Relaxed structures from a DFT study of C2H6 adsorbed on Si-terminated hexagonal MoSi2(10-11)

They can include metastable forms and reference structures, such as a clean host or a free molecule. Learned potentials proposed many of the starting structures, and made any amorphous part.

A slab (C2H6Mo18Si42), relaxed in rev-vdW-DF2 with the first 27 atoms held:
68
Lattice="10.3614 0 0 -1.1248 10.3002 0 0 0 25" pbc="T T F"
Si 4.466 0.665 6
Si 9.451 2.389 6.018
Si 7.545 4.098 6
Si 2.169 5.822 6.018
Si 0.262 7.532 6
Si 5.248 9.255 6.018
Si 1.502 1.751 6.596
Si 4.58 5.184 6.596
Si 7.659 8.617 6.596
Si 7.383 1.099 7.139
Mo 5.476 2.832 7.148
Si 0.1 4.532 7.139
Mo 8.555 6.265 7.148
Si 3.179 7.965 7.139
Mo 1.273 9.699 7.148
Mo 9.818 0.487 7.717
Mo 2.536 3.92 7.717
Mo 5.614 7.354 7.717
Si 3.408 1.566 8.296
Mo 8.417 3.292 8.287
Si 6.487 4.999 8.296
Mo 1.134 6.726 8.287
Si -0.796 8.433 8.296
Mo 4.213 10.159 8.287
Si 0.491 2.657 8.839
Si 3.57 6.09 8.839
Si 6.649 9.524 8.839
Si 1.392 0.373 9.373
Si 6.364 2.105 9.43
Si 4.471 3.806 9.373
Si 9.443 5.539 9.431
Si 7.549 7.24 9.373
Si 2.16 8.972 9.431
Si 8.768 1.48 10.082
Si 1.486 4.915 10.085
Si 4.564 8.348 10.085
Mo 2.344 2.559 10.476
Mo 5.421 5.992 10.477
Mo 8.5 9.425 10.478
Si 4.274 0.841 10.591
Si 7.353 4.275 10.59
Si 0.07 7.707 10.591
Mo 6.703 0.192 11.18
Mo 9.783 3.624 11.178
Mo 2.499 7.059 11.181
Mo 5.26 3.055 11.614
Mo 8.338 6.488 11.615
Mo 1.055 9.923 11.616
Si 0.316 1.282 11.83
Si 3.399 4.715 11.83
Si 6.475 8.147 11.832
Si 7.66 2.404 12.227
Si 0.376 5.839 12.234
Si 3.455 9.274 12.233
Si 8.774 0.02 12.826
Si 3.226 1.742 12.828
Si 1.495 3.456 12.823
Si 6.304 5.172 12.826
Si 4.573 6.887 12.828
Si 9.383 8.607 12.827
H 8.785 4.109 14.843
H 10.094 1.939 15.148
H 7.733 2.825 15.474
C 8.614 3.446 15.705
C 9.839 2.586 16.003
H 0.361 3.206 16.219
H 8.348 4.083 16.562
H 9.672 1.931 16.87

A slab (C2H6Mo18Si42), relaxed in rev-vdW-DF2 with the first 27 atoms held:
68
Lattice="10.3614 0 0 -1.1248 10.3002 0 0 0 25" pbc="T T F"
Si 4.466 0.665 6
Si 9.451 2.389 6.018
Si 7.545 4.098 6
Si 2.169 5.822 6.018
Si 0.262 7.532 6
Si 5.248 9.255 6.018
Si 1.502 1.751 6.596
Si 4.58 5.184 6.596
Si 7.659 8.617 6.596
Si 7.383 1.099 7.139
Mo 5.476 2.832 7.148
Si 0.1 4.532 7.139
Mo 8.555 6.265 7.148
Si 3.179 7.965 7.139
Mo 1.273 9.699 7.148
Mo 9.818 0.487 7.717
Mo 2.536 3.92 7.717
Mo 5.614 7.354 7.717
Si 3.408 1.566 8.296
Mo 8.417 3.292 8.287
Si 6.487 4.999 8.296
Mo 1.134 6.726 8.287
Si -0.796 8.433 8.296
Mo 4.213 10.159 8.287
Si 0.491 2.657 8.839
Si 3.57 6.09 8.839
Si 6.649 9.524 8.839
Si 1.391 0.373 9.374
Si 6.364 2.105 9.431
Si 4.47 3.806 9.373
Si 9.443 5.539 9.43
Si 7.549 7.24 9.373
Si 2.16 8.972 9.431
Si 8.769 1.479 10.083
Si 1.486 4.914 10.084
Si 4.564 8.349 10.085
Mo 2.342 2.558 10.479
Mo 5.421 5.992 10.478
Mo 8.5 9.424 10.477
Si 4.275 0.841 10.591
Si 7.353 4.275 10.588
Si 0.071 7.707 10.59
Mo 6.704 0.192 11.184
Mo 9.781 3.625 11.177
Mo 2.5 7.058 11.181
Mo 5.259 3.055 11.614
Mo 8.338 6.487 11.613
Mo 1.055 9.921 11.615
Si 0.316 1.281 11.835
Si 3.395 4.713 11.832
Si 6.475 8.147 11.831
Si 7.661 2.41 12.227
Si 0.377 5.839 12.231
Si 3.455 9.274 12.233
Si 8.778 0.018 12.825
Si 3.226 1.74 12.826
Si 1.488 3.454 12.83
Si 6.305 5.172 12.825
Si 4.573 6.886 12.828
Si 9.385 8.604 12.826
H 8.99 4.802 14.785
H 9.448 2.314 15.115
H 7.741 2.692 15.44
C 8.773 2.872 15.782
C 9.104 4.363 15.789
H -0.221 4.542 16.114
H 8.441 4.92 16.466
H 8.867 2.431 16.786

A slab (C2H6Mo18Si42), relaxed in rev-vdW-DF2 with the first 27 atoms held:
68
Lattice="10.3614 0 0 -1.1248 10.3002 0 0 0 25" pbc="T T F"
Si 4.466 0.665 6
Si 9.451 2.389 6.018
Si 7.545 4.098 6
Si 2.169 5.822 6.018
Si 0.262 7.532 6
Si 5.248 9.255 6.018
Si 1.502 1.751 6.596
Si 4.58 5.184 6.596
Si 7.659 8.617 6.596
Si 7.383 1.099 7.139
Mo 5.476 2.832 7.148
Si 0.1 4.532 7.139
Mo 8.555 6.265 7.148
Si 3.179 7.965 7.139
Mo 1.273 9.699 7.148
Mo 9.818 0.487 7.717
Mo 2.536 3.92 7.717
Mo 5.614 7.354 7.717
Si 3.408 1.566 8.296
Mo 8.417 3.292 8.287
Si 6.487 4.999 8.296
Mo 1.134 6.726 8.287
Si -0.796 8.433 8.296
Mo 4.213 10.159 8.287
Si 0.491 2.657 8.839
Si 3.57 6.09 8.839
Si 6.649 9.524 8.839
Si 1.391 0.373 9.373
Si 6.364 2.106 9.43
Si 4.47 3.806 9.373
Si 9.443 5.538 9.431
Si 7.549 7.24 9.374
Si 2.161 8.971 9.431
Si 8.769 1.481 10.084
Si 1.486 4.915 10.086
Si 4.565 8.346 10.083
Mo 2.342 2.558 10.478
Mo 5.421 5.991 10.477
Mo 8.5 9.425 10.478
Si 4.274 0.842 10.588
Si 7.354 4.274 10.59
Si 0.071 7.708 10.59
Mo 6.703 0.192 11.177
Mo 9.782 3.625 11.181
Mo 2.5 7.059 11.183
Mo 5.259 3.054 11.613
Mo 8.338 6.488 11.615
Mo 1.055 9.922 11.614
Si 0.317 1.28 11.832
Si 3.397 4.714 11.831
Si 6.473 8.148 11.835
Si 7.66 2.405 12.23
Si 0.376 5.84 12.233
Si 3.457 9.276 12.227
Si 8.771 0.021 12.829
Si 3.228 1.738 12.826
Si 1.495 3.452 12.828
Si 6.306 5.17 12.826
Si 4.575 6.886 12.826
Si 9.383 8.607 12.826
H 6.02 1.484 14.853
H 5.252 9.261 15.039
H 3.603 9.713 15.527
C 6.207 0.993 15.82
C 4.669 9.824 15.785
H 7.278 1.102 16.049
H 5.645 1.551 16.584
H 4.825 9.335 16.758

A slab (C2H6Mo18Si42), relaxed in rev-vdW-DF2 with the first 27 atoms held:
68
Lattice="10.3614 0 0 -1.1248 10.3002 0 0 0 25" pbc="T T F"
Si 4.466 0.665 6
Si 9.451 2.389 6.018
Si 7.545 4.098 6
Si 2.169 5.822 6.018
Si 0.262 7.532 6
Si 5.248 9.255 6.018
Si 1.502 1.751 6.596
Si 4.58 5.184 6.596
Si 7.659 8.617 6.596
Si 7.383 1.099 7.139
Mo 5.476 2.832 7.148
Si 0.1 4.532 7.139
Mo 8.555 6.265 7.148
Si 3.179 7.965 7.139
Mo 1.273 9.699 7.148
Mo 9.818 0.487 7.717
Mo 2.536 3.92 7.717
Mo 5.614 7.354 7.717
Si 3.408 1.566 8.296
Mo 8.417 3.292 8.287
Si 6.487 4.999 8.296
Mo 1.134 6.726 8.287
Si -0.796 8.433 8.296
Mo 4.213 10.159 8.287
Si 0.491 2.657 8.839
Si 3.57 6.09 8.839
Si 6.649 9.524 8.839
Si 1.391 0.373 9.374
Si 6.364 2.105 9.431
Si 4.47 3.806 9.373
Si 9.443 5.539 9.43
Si 7.549 7.24 9.373
Si 2.16 8.972 9.431
Si 8.769 1.479 10.083
Si 1.486 4.914 10.084
Si 4.565 8.348 10.086
Mo 2.342 2.558 10.479
Mo 5.421 5.992 10.478
Mo 8.5 9.424 10.477
Si 4.275 0.841 10.59
Si 7.353 4.275 10.588
Si 0.071 7.707 10.59
Mo 6.704 0.192 11.184
Mo 9.781 3.625 11.177
Mo 2.5 7.058 11.181
Mo 5.259 3.055 11.614
Mo 8.338 6.487 11.613
Mo 1.055 9.921 11.615
Si 0.316 1.281 11.835
Si 3.395 4.713 11.832
Si 6.476 8.147 11.832
Si 7.661 2.41 12.227
Si 0.377 5.838 12.23
Si 3.455 9.274 12.233
Si 8.779 0.019 12.826
Si 3.225 1.74 12.826
Si 1.488 3.454 12.829
Si 6.306 5.171 12.825
Si 4.573 6.886 12.828
Si 9.384 8.604 12.826
H 9.086 4.935 14.844
H 9.425 2.412 15.04
H 7.765 2.869 15.484
C 8.823 2.976 15.771
C 9.24 4.444 15.818
H -0.057 4.55 16.08
H 8.656 5.005 16.562
H 8.951 2.486 16.747

A slab (C2H6Mo18Si42), relaxed in rev-vdW-DF2 with the first 27 atoms held:
68
Lattice="10.3614 0 0 -1.1248 10.3002 0 0 0 25" pbc="T T F"
Si 4.466 0.665 6
Si 9.451 2.389 6.018
Si 7.545 4.098 6
Si 2.169 5.822 6.018
Si 0.262 7.532 6
Si 5.248 9.255 6.018
Si 1.502 1.751 6.596
Si 4.58 5.184 6.596
Si 7.659 8.617 6.596
Si 7.383 1.099 7.139
Mo 5.476 2.832 7.148
Si 0.1 4.532 7.139
Mo 8.555 6.265 7.148
Si 3.179 7.965 7.139
Mo 1.273 9.699 7.148
Mo 9.818 0.487 7.717
Mo 2.536 3.92 7.717
Mo 5.614 7.354 7.717
Si 3.408 1.566 8.296
Mo 8.417 3.292 8.287
Si 6.487 4.999 8.296
Mo 1.134 6.726 8.287
Si -0.796 8.433 8.296
Mo 4.213 10.159 8.287
Si 0.491 2.657 8.839
Si 3.57 6.09 8.839
Si 6.649 9.524 8.839
Si 1.391 0.373 9.374
Si 6.365 2.105 9.429
Si 4.47 3.806 9.373
Si 9.443 5.538 9.431
Si 7.549 7.24 9.374
Si 2.16 8.972 9.431
Si 8.769 1.48 10.084
Si 1.486 4.914 10.085
Si 4.565 8.347 10.083
Mo 2.342 2.558 10.478
Mo 5.421 5.992 10.478
Mo 8.501 9.425 10.478
Si 4.274 0.841 10.59
Si 7.353 4.275 10.589
Si 0.071 7.707 10.59
Mo 6.704 0.193 11.177
Mo 9.782 3.624 11.18
Mo 2.5 7.057 11.18
Mo 5.259 3.054 11.612
Mo 8.338 6.488 11.615
Mo 1.056 9.921 11.615
Si 0.317 1.28 11.833
Si 3.397 4.714 11.832
Si 6.475 8.149 11.834
Si 7.659 2.406 12.227
Si 0.376 5.839 12.232
Si 3.455 9.27 12.228
Si 8.775 0.019 12.827
Si 3.229 1.74 12.826
Si 1.494 3.453 12.828
Si 6.304 5.168 12.826
Si 4.574 6.888 12.83
Si 9.385 8.605 12.825
H 5.74 0.463 14.635
H 7.609 2.087 15.234
H 6.02 2.8 15.578
C 6.052 0.62 15.681
C 6.706 1.986 15.86
H 5.616 10.103 15.945
H 5.155 0.518 16.31
H 7.016 2.153 16.902
